Relaxed structures: Pm-3m MgPd(111) on Pmn21 Cu2MgSiSe4(010)

6 cells of MgPd(111) on 2 of Cu2MgSiSe4(010), with [1-21] along [100]; the film is strained by +2.9% and −2.6% in the plane and +0.2% along its normal. The learned potential PET-MAD placed the film on the substrate, for up to three pairs of terminations. DFT then relaxed up to 6 Å on each side of the interface, with the rest of the substrate held and the rest of the film rigid, and the same atoms of each slab alone.

The interface (32 Cu, 58 Mg, 42 Pd, 64 Se and 16 Si atoms), relaxed in r2SCAN+rVV10:
212
Lattice="0 7.916 0 -12.9898 0 0 0 0 51.2" pbc="T T F"
Se -12.236 1.826 6.61
Se -5.741 1.826 6.61
Se -12.236 6.089 6.611
Se -5.741 6.089 6.611
Cu -10.071 1.979 7.429
Cu -3.576 1.979 7.429
Cu -10.074 5.93 7.433
Cu -3.579 5.93 7.433
Se -8.787 7.913 7.578
Se -2.292 7.913 7.578
Si -12.964 0 7.77
Si -6.469 0 7.77
Mg -12.835 3.958 7.948
Mg -6.34 3.958 7.948
Se -8.974 3.956 8.055
Se -2.479 3.956 8.055
Se -12.277 0.002 9.978
Se -5.782 0.002 9.978
Mg -9.687 7.915 10.003
Mg -3.192 7.915 10.003
Si -9.695 3.958 10.228
Si -3.2 3.958 10.228
Se -11.981 3.958 10.36
Se -5.486 3.958 10.36
Cu -6.499 1.954 11.175
Cu -0.004 1.954 11.175
Cu -6.499 5.962 11.175
Cu -0.004 5.962 11.175
Se -8.885 2.12 11.312
Se -2.39 2.12 11.312
Se -8.885 5.796 11.312
Se -2.39 5.796 11.312
Se -12.132 1.838 13.446
Se -5.637 1.838 13.446
Se -12.132 6.078 13.446
Se -5.637 6.078 13.446
Cu -9.746 2.004 13.584
Cu -3.251 2.004 13.584
Cu -9.746 5.912 13.584
Cu -3.251 5.912 13.584
Se -8.732 0 14.434
Se -2.237 0 14.434
Si -12.933 0 14.564
Si -6.438 0 14.564
Mg -12.912 3.958 14.717
Mg -6.417 3.958 14.717
Se -8.998 3.958 14.772
Se -2.503 3.958 14.772
Se -12.245 0 16.749
Se -5.75 0 16.749
Mg -9.665 0 16.804
Mg -3.17 0 16.804
Si -9.686 3.958 16.957
Si -3.191 3.958 16.957
Se -11.98 3.958 17.087
Se -5.485 3.958 17.087
Cu -6.499 1.954 17.938
Cu -0.004 1.954 17.938
Cu -6.499 5.962 17.938
Cu -0.004 5.962 17.938
Se -8.885 2.12 18.075
Se -2.39 2.12 18.075
Se -8.885 5.796 18.075
Se -2.39 5.796 18.075
Se -12.132 1.838 20.209
Se -5.637 1.838 20.209
Se -12.132 6.078 20.209
Se -5.637 6.078 20.209
Cu -9.746 2.004 20.346
Cu -3.251 2.004 20.346
Cu -9.746 5.912 20.346
Cu -3.251 5.912 20.346
Se -8.732 0 21.197
Se -2.237 0 21.197
Si -12.933 0 21.327
Si -6.438 0 21.327
Mg -12.912 3.958 21.48
Se -8.998 3.958 21.535
Mg -6.417 3.958 21.48
Se -2.503 3.958 21.535
Se -12.245 0 23.512
Se -5.75 0 23.512
Mg -9.665 0 23.567
Mg -3.17 0 23.567
Si -9.686 3.958 23.72
Si -3.191 3.958 23.72
Se -11.98 3.958 23.85
Se -5.485 3.958 23.85
Cu -6.499 1.954 24.701
Cu -0.004 1.954 24.701
Cu -6.499 5.962 24.701
Cu -0.004 5.962 24.701
Se -8.885 2.12 24.838
Se -2.39 2.12 24.838
Se -8.885 5.796 24.838
Se -2.39 5.796 24.838
Se -12.148 1.842 26.976
Se -5.729 1.858 27.011
Cu -3.369 1.932 27.021
Cu -9.843 6.032 27.033
Se -12.208 6.089 26.989
Se -5.662 6.114 27.003
Cu -9.759 2.003 27.096
Cu -3.276 5.931 27.09
Se -2.293 0.026 27.924
Se -8.767 0.011 27.976
Si -12.979 0.024 28.127
Se -2.56 3.883 28.107
Se -9.076 4.064 28.12
Si -6.463 0.014 28.189
Mg -12.966 3.945 28.255
Mg -6.489 4.007 28.259
Se -12.322 0.069 30.33
Mg -3.165 0.2 30.334
Si -9.668 3.968 30.318
Si -3.156 3.951 30.305
Mg -9.818 7.644 30.308
Se -5.723 7.909 30.41
Se -11.93 3.955 30.643
Se -5.416 4.01 30.652
Se -8.622 2.004 30.919
Se -2 5.856 30.858
Se -2.211 2.291 31.601
Se -8.751 5.652 31.637
Cu -6.376 1.869 32.071
Cu -12.805 5.91 32.071
Cu -10.749 1.745 32.213
Cu -4.348 5.835 32.169
Pd -12.902 3.092 32.954
Pd -10.626 7.084 33.022
Pd -6.407 7.231 33.022
Pd -4.255 3.123 33.062
Pd -8.56 3.304 33.131
Pd -2.172 7.072 33.069
Mg -12.86 0.516 33.638
Mg -6.357 4.62 33.736
Mg -4.291 0.593 33.772
Mg -8.572 0.704 33.772
Mg -10.826 4.542 33.755
Mg -2.076 4.564 33.758
Pd -2.052 1.911 34.679
Pd -6.411 2.021 34.73
Pd -12.921 5.916 34.712
Pd -8.556 5.9 34.724
Pd -10.775 1.959 34.76
Pd -4.254 5.919 34.767
Mg -12.932 3.353 35.602
Mg -4.234 3.351 35.642
Mg -10.747 7.3 35.616
Mg -6.435 7.331 35.623
Mg -8.6 3.356 35.692
Mg -2.084 7.319 35.657
Pd -12.913 0.771 36.519
Pd -8.603 0.759 36.542
Pd -4.26 0.772 36.543
Pd -10.768 4.719 36.522
Pd -6.416 4.721 36.534
Pd -2.093 4.733 36.527
Mg -6.428 2.147 37.433
Mg -10.763 2.152 37.444
Mg -2.085 2.15 37.406
Mg -12.918 6.107 37.424
Mg -8.589 6.096 37.413
Mg -4.262 6.111 37.443
Pd -12.919 3.546 38.353
Pd -8.589 3.546 38.353
Pd -4.259 3.546 38.353
Pd -10.754 7.504 38.353
Pd -6.424 7.504 38.353
Pd -2.095 7.504 38.353
Mg -12.919 0.907 39.262
Mg -8.589 0.907 39.262
Mg -4.259 0.907 39.262
Mg -10.754 4.865 39.262
Mg -6.424 4.865 39.262
Mg -2.095 4.865 39.262
Pd -10.753 2.261 40.156
Pd -6.423 2.261 40.156
Pd -2.093 2.261 40.156
Pd -12.918 6.219 40.156
Pd -8.588 6.219 40.156
Pd -4.258 6.219 40.156
Mg -12.917 3.604 41.029
Mg -8.587 3.604 41.029
Mg -4.257 3.604 41.029
Mg -10.752 7.561 41.029
Mg -6.422 7.561 41.029
Mg -2.092 7.561 41.029
Pd -12.916 0.998 41.959
Pd -8.586 0.998 41.959
Pd -4.257 0.998 41.959
Pd -10.752 4.956 41.959
Pd -6.422 4.956 41.959
Pd -2.092 4.956 41.959
Mg -10.752 2.332 42.91
Mg -6.422 2.332 42.91
Mg -2.092 2.332 42.91
Mg -12.917 6.29 42.91
Mg -8.587 6.29 42.91
Mg -4.257 6.29 42.91
Pd -12.918 3.681 43.648
Pd -8.588 3.681 43.648
Pd -4.258 3.681 43.648
Pd -10.753 7.639 43.648
Pd -6.423 7.639 43.648
Pd -2.093 7.639 43.648
Mg -12.917 1.042 44.686
Mg -8.587 1.042 44.686
Mg -4.257 1.042 44.686
Mg -10.752 5 44.686
Mg -6.422 5 44.686
Mg -2.092 5 44.686

The strained slab of Pm-3m MgPd(111) alone (42 Mg and 42 Pd atoms), relaxed in r2SCAN+rVV10:
84
Lattice="0 7.916 0 -12.9898 0 0 0 0 25.6" pbc="T T F"
Pd -12.939 3.167 7.02
Pd -8.61 3.17 7.02
Pd -4.279 3.171 7.02
Pd -10.774 7.128 7.02
Pd -6.444 7.127 7.02
Pd -2.116 7.127 7.02
Mg -12.94 0.605 7.585
Mg -8.609 0.606 7.585
Mg -4.28 0.607 7.585
Mg -10.775 4.564 7.585
Mg -6.445 4.564 7.585
Mg -2.113 4.564 7.585
Pd -10.774 1.949 8.558
Pd -6.444 1.949 8.558
Pd -2.115 1.949 8.558
Pd -12.939 5.907 8.559
Pd -8.61 5.907 8.558
Pd -4.279 5.907 8.558
Mg -12.939 3.34 9.515
Mg -8.61 3.34 9.515
Mg -4.279 3.34 9.515
Mg -10.774 7.299 9.515
Mg -6.444 7.298 9.515
Mg -2.115 7.298 9.515
Pd -12.94 0.74 10.415
Pd -8.609 0.74 10.416
Pd -4.28 0.74 10.416
Pd -10.775 4.698 10.416
Pd -6.445 4.698 10.415
Pd -2.114 4.698 10.416
Mg -10.775 2.103 11.271
Mg -6.444 2.103 11.271
Mg -2.115 2.103 11.271
Mg -12.939 6.062 11.272
Mg -8.609 6.061 11.271
Mg -4.28 6.061 11.271
Pd -12.94 3.485 12.222
Pd -8.61 3.485 12.222
Pd -4.28 3.485 12.222
Pd -10.774 7.443 12.222
Pd -6.445 7.443 12.222
Pd -2.115 7.443 12.222
Mg -12.94 0.846 13.131
Mg -8.61 0.846 13.131
Mg -4.28 0.846 13.131
Mg -10.774 4.804 13.131
Mg -6.445 4.804 13.131
Mg -2.115 4.804 13.131
Pd -10.773 2.2 14.024
Pd -6.443 2.2 14.024
Pd -2.113 2.2 14.024
Pd -12.938 6.158 14.024
Pd -8.608 6.158 14.024
Pd -4.278 6.158 14.024
Mg -12.937 3.543 14.898
Mg -8.607 3.543 14.898
Mg -4.277 3.543 14.898
Mg -10.772 7.501 14.898
Mg -6.442 7.501 14.898
Mg -2.112 7.501 14.898
Pd -12.937 0.937 15.828
Pd -8.607 0.937 15.828
Pd -4.277 0.937 15.828
Pd -10.772 4.895 15.828
Pd -6.442 4.895 15.828
Pd -2.112 4.895 15.828
Mg -10.772 2.271 16.779
Mg -6.442 2.271 16.779
Mg -2.112 2.271 16.779
Mg -12.937 6.229 16.779
Mg -8.607 6.229 16.779
Mg -4.277 6.229 16.779
Pd -12.938 3.62 17.516
Pd -8.608 3.62 17.516
Pd -4.278 3.62 17.516
Pd -10.773 7.578 17.516
Pd -6.443 7.578 17.516
Pd -2.113 7.578 17.516
Mg -12.937 0.981 18.555
Mg -8.607 0.981 18.555
Mg -4.277 0.981 18.555
Mg -10.772 4.939 18.555
Mg -6.442 4.939 18.555
Mg -2.112 4.939 18.555

The interface (32 Cu, 58 Mg, 42 Pd, 64 Se and 16 Si atoms), relaxed in r2SCAN+rVV10:
212
Lattice="0 7.916 0 -12.9898 0 0 0 0 51.84" pbc="T T F"
Se -12.236 1.826 6.771
Se -5.741 1.826 6.771
Se -12.236 6.089 6.772
Se -5.741 6.089 6.772
Cu -10.071 1.979 7.59
Cu -3.576 1.979 7.59
Cu -10.074 5.93 7.594
Cu -3.579 5.93 7.594
Se -8.787 7.913 7.739
Se -2.292 7.913 7.739
Si -12.964 0 7.931
Si -6.469 0 7.931
Mg -12.835 3.958 8.108
Mg -6.34 3.958 8.108
Se -8.974 3.956 8.215
Se -2.479 3.956 8.215
Se -12.277 0.002 10.139
Se -5.782 0.002 10.139
Mg -9.687 7.915 10.164
Mg -3.192 7.915 10.164
Si -9.695 3.958 10.388
Si -3.2 3.958 10.388
Se -11.981 3.958 10.521
Se -5.486 3.958 10.521
Cu -6.499 1.954 11.336
Cu -0.004 1.954 11.336
Cu -6.499 5.962 11.336
Cu -0.004 5.962 11.336
Se -8.885 2.12 11.473
Se -2.39 2.12 11.473
Se -8.885 5.796 11.473
Se -2.39 5.796 11.473
Se -12.132 1.838 13.607
Se -5.637 1.838 13.607
Se -12.132 6.078 13.607
Se -5.637 6.078 13.607
Cu -9.746 2.004 13.744
Cu -3.251 2.004 13.744
Cu -9.746 5.912 13.744
Cu -3.251 5.912 13.744
Se -8.732 0 14.595
Se -2.237 0 14.595
Si -12.933 0 14.725
Si -6.438 0 14.725
Mg -12.912 3.958 14.878
Se -8.998 3.958 14.933
Mg -6.417 3.958 14.878
Se -2.503 3.958 14.933
Se -12.245 0 16.91
Se -5.75 0 16.91
Mg -9.665 0 16.965
Mg -3.17 0 16.965
Si -9.686 3.958 17.118
Si -3.191 3.958 17.118
Se -11.98 3.958 17.248
Se -5.485 3.958 17.248
Cu -6.499 1.954 18.099
Cu -0.004 1.954 18.099
Cu -6.499 5.962 18.099
Cu -0.004 5.962 18.099
Se -8.885 2.12 18.236
Se -2.39 2.12 18.236
Se -8.885 5.796 18.236
Se -2.39 5.796 18.236
Se -12.132 1.838 20.37
Se -5.637 1.838 20.37
Se -12.132 6.078 20.37
Se -5.637 6.078 20.37
Cu -9.746 2.004 20.507
Cu -3.251 2.004 20.507
Cu -9.746 5.912 20.507
Cu -3.251 5.912 20.507
Se -8.732 0 21.358
Se -2.237 0 21.358
Si -12.933 0 21.488
Si -6.438 0 21.488
Mg -12.912 3.958 21.641
Mg -6.417 3.958 21.641
Se -8.998 3.958 21.696
Se -2.503 3.958 21.696
Se -12.245 0 23.673
Mg -9.665 0 23.728
Se -5.75 0 23.673
Mg -3.17 0 23.728
Si -9.686 3.958 23.881
Si -3.191 3.958 23.881
Se -11.98 3.958 24.011
Se -5.485 3.958 24.011
Cu -6.499 1.954 24.861
Cu -0.004 1.954 24.861
Cu -6.499 5.962 24.861
Cu -0.004 5.962 24.861
Se -8.885 2.12 24.999
Se -2.39 2.12 24.999
Se -8.885 5.796 24.999
Se -2.39 5.796 24.999
Se -5.658 1.837 27.149
Se -12.137 6.092 27.142
Se -12.179 1.855 27.152
Cu -9.812 1.911 27.216
Cu -3.281 1.999 27.242
Cu -3.312 5.945 27.223
Se -5.678 6.085 27.158
Cu -9.757 5.879 27.26
Se -2.245 7.912 28.025
Se -8.734 7.887 28.078
Si -12.947 0.008 28.294
Si -6.442 0.01 28.314
Se -2.538 3.989 28.327
Se -9.066 3.863 28.36
Mg -12.941 3.989 28.439
Mg -6.484 3.959 28.404
Mg -9.743 0.14 30.4
Mg -3.185 7.694 30.367
Se -5.728 0.025 30.522
Si -3.176 3.901 30.512
Se -12.267 7.898 30.503
Si -9.675 3.957 30.556
Se -5.446 3.88 30.753
Se -11.94 4.055 30.824
Se -2.2 1.993 31.265
Se -8.704 5.868 31.299
Se -8.757 2.187 31.745
Se -2.216 5.651 31.677
Cu -12.729 2.046 31.99
Cu -6.206 6.027 31.987
Cu -6.031 3.785 33.104
Cu -12.638 7.771 33.094
Mg -12.608 5.04 33.342
Mg -6.055 1.042 33.36
Mg -10.546 1.397 33.608
Mg -3.988 5.379 33.62
Mg -1.847 1.394 33.72
Mg -8.299 5.329 33.733
Pd -8.136 2.633 34.423
Pd -1.655 6.622 34.538
Pd -12.649 2.641 34.597
Pd -4.127 2.664 34.621
Pd -10.638 6.631 34.556
Pd -6.129 6.582 34.567
Mg -8.355 0.039 35.357
Mg -3.946 0.027 35.398
Mg -10.451 3.992 35.395
Mg -1.855 4 35.397
Mg -12.658 0.123 35.565
Mg -6.172 4.074 35.576
Pd -6.166 1.34 36.229
Pd -12.65 5.299 36.238
Pd -10.441 1.428 36.342
Pd -3.945 5.385 36.348
Pd -1.876 1.446 36.386
Pd -8.371 5.402 36.367
Mg -8.296 2.776 37.196
Mg -10.516 6.745 37.24
Mg -1.801 6.739 37.23
Mg -12.646 2.808 37.26
Mg -4.023 2.792 37.267
Mg -6.158 6.76 37.254
Pd -12.654 0.215 38.194
Pd -8.331 0.198 38.152
Pd -3.993 0.204 38.155
Pd -10.474 4.162 38.16
Pd -6.164 4.169 38.208
Pd -1.831 4.165 38.166
Mg -10.489 1.6 39.075
Mg -6.159 1.6 39.075
Mg -1.829 1.6 39.075
Mg -12.654 5.558 39.075
Mg -8.324 5.558 39.075
Mg -3.994 5.558 39.075
Pd -12.654 2.919 39.983
Pd -8.324 2.919 39.983
Pd -3.994 2.919 39.983
Pd -10.489 6.877 39.983
Pd -6.159 6.877 39.983
Pd -1.829 6.877 39.983
Mg -12.654 0.323 40.895
Mg -8.324 0.323 40.895
Mg -3.994 0.323 40.895
Mg -10.489 4.281 40.895
Mg -6.159 4.281 40.895
Mg -1.829 4.281 40.895
Pd -10.488 1.674 41.76
Pd -6.158 1.674 41.76
Pd -1.828 1.674 41.76
Pd -12.653 5.632 41.76
Pd -8.323 5.632 41.76
Pd -3.993 5.632 41.76
Mg -12.653 3.025 42.648
Mg -8.323 3.025 42.648
Mg -3.994 3.025 42.648
Mg -10.488 6.983 42.648
Mg -6.159 6.983 42.648
Mg -1.829 6.983 42.648
Pd -12.653 0.428 43.632
Pd -8.323 0.428 43.632
Pd -3.993 0.428 43.632
Pd -10.488 4.386 43.632
Pd -6.158 4.386 43.632
Pd -1.828 4.386 43.632
Mg -10.488 1.766 44.533
Mg -6.157 1.766 44.533
Mg -1.828 1.766 44.533
Mg -12.652 5.724 44.533
Mg -8.322 5.724 44.533
Mg -3.993 5.724 44.533
Pd -12.653 3.149 45.155
Pd -8.323 3.149 45.155
Pd -3.993 3.149 45.155
Pd -10.488 7.107 45.155
Pd -6.158 7.107 45.155
Pd -1.828 7.107 45.155

The strained slab of Pm-3m MgPd(111) alone (42 Mg and 42 Pd atoms), relaxed in r2SCAN+rVV10:
84
Lattice="0 7.916 0 -12.9898 0 0 0 0 25.6" pbc="T T F"
Mg -10.493 1.324 7.021
Mg -6.162 1.324 7.021
Mg -1.832 1.325 7.021
Mg -12.657 5.282 7.021
Mg -8.327 5.283 7.021
Mg -3.998 5.282 7.021
Pd -12.657 2.643 8.023
Pd -8.327 2.642 8.023
Pd -3.997 2.642 8.023
Pd -10.492 6.6 8.023
Pd -6.162 6.601 8.023
Pd -1.832 6.6 8.023
Mg -12.657 0.036 8.763
Mg -8.327 0.036 8.762
Mg -3.997 0.036 8.762
Mg -10.492 3.994 8.762
Mg -6.162 3.994 8.763
Mg -1.832 3.994 8.762
Pd -10.492 1.376 9.739
Pd -6.162 1.375 9.739
Pd -1.832 1.376 9.739
Pd -12.657 5.333 9.739
Pd -8.327 5.334 9.739
Pd -3.997 5.334 9.739
Mg -12.657 2.745 10.654
Mg -8.327 2.745 10.654
Mg -3.997 2.745 10.654
Mg -10.492 6.703 10.654
Mg -6.162 6.703 10.654
Mg -1.832 6.703 10.654
Pd -12.657 0.141 11.544
Pd -8.327 0.14 11.543
Pd -3.997 0.14 11.544
Pd -10.492 4.098 11.544
Pd -6.162 4.099 11.544
Pd -1.832 4.098 11.543
Mg -10.492 1.518 12.473
Mg -6.162 1.518 12.473
Mg -1.832 1.518 12.473
Mg -12.657 5.476 12.473
Mg -8.327 5.476 12.473
Mg -3.997 5.476 12.473
Pd -12.657 2.837 13.382
Pd -8.327 2.837 13.382
Pd -3.997 2.837 13.382
Pd -10.492 6.795 13.382
Pd -6.162 6.795 13.382
Pd -1.832 6.795 13.382
Mg -12.657 0.241 14.293
Mg -8.327 0.241 14.293
Mg -3.997 0.241 14.293
Mg -10.492 4.199 14.293
Mg -6.162 4.199 14.293
Mg -1.832 4.199 14.293
Pd -10.491 1.592 15.159
Pd -6.161 1.592 15.159
Pd -1.831 1.592 15.159
Pd -12.656 5.55 15.159
Pd -8.326 5.55 15.159
Pd -3.996 5.55 15.159
Mg -12.656 2.942 16.047
Mg -8.326 2.942 16.047
Mg -3.997 2.942 16.047
Mg -10.492 6.9 16.047
Mg -6.162 6.9 16.047
Mg -1.832 6.9 16.047
Pd -12.656 0.346 17.03
Pd -8.326 0.346 17.03
Pd -3.996 0.346 17.03
Pd -10.491 4.304 17.03
Pd -6.161 4.304 17.03
Pd -1.831 4.304 17.03
Mg -10.491 1.684 17.932
Mg -6.161 1.684 17.932
Mg -1.831 1.684 17.932
Mg -12.655 5.642 17.932
Mg -8.326 5.642 17.932
Mg -3.996 5.642 17.932
Pd -12.656 3.067 18.553
Pd -8.326 3.067 18.553
Pd -3.996 3.067 18.553
Pd -10.491 7.025 18.553
Pd -6.161 7.025 18.553
Pd -1.831 7.025 18.553
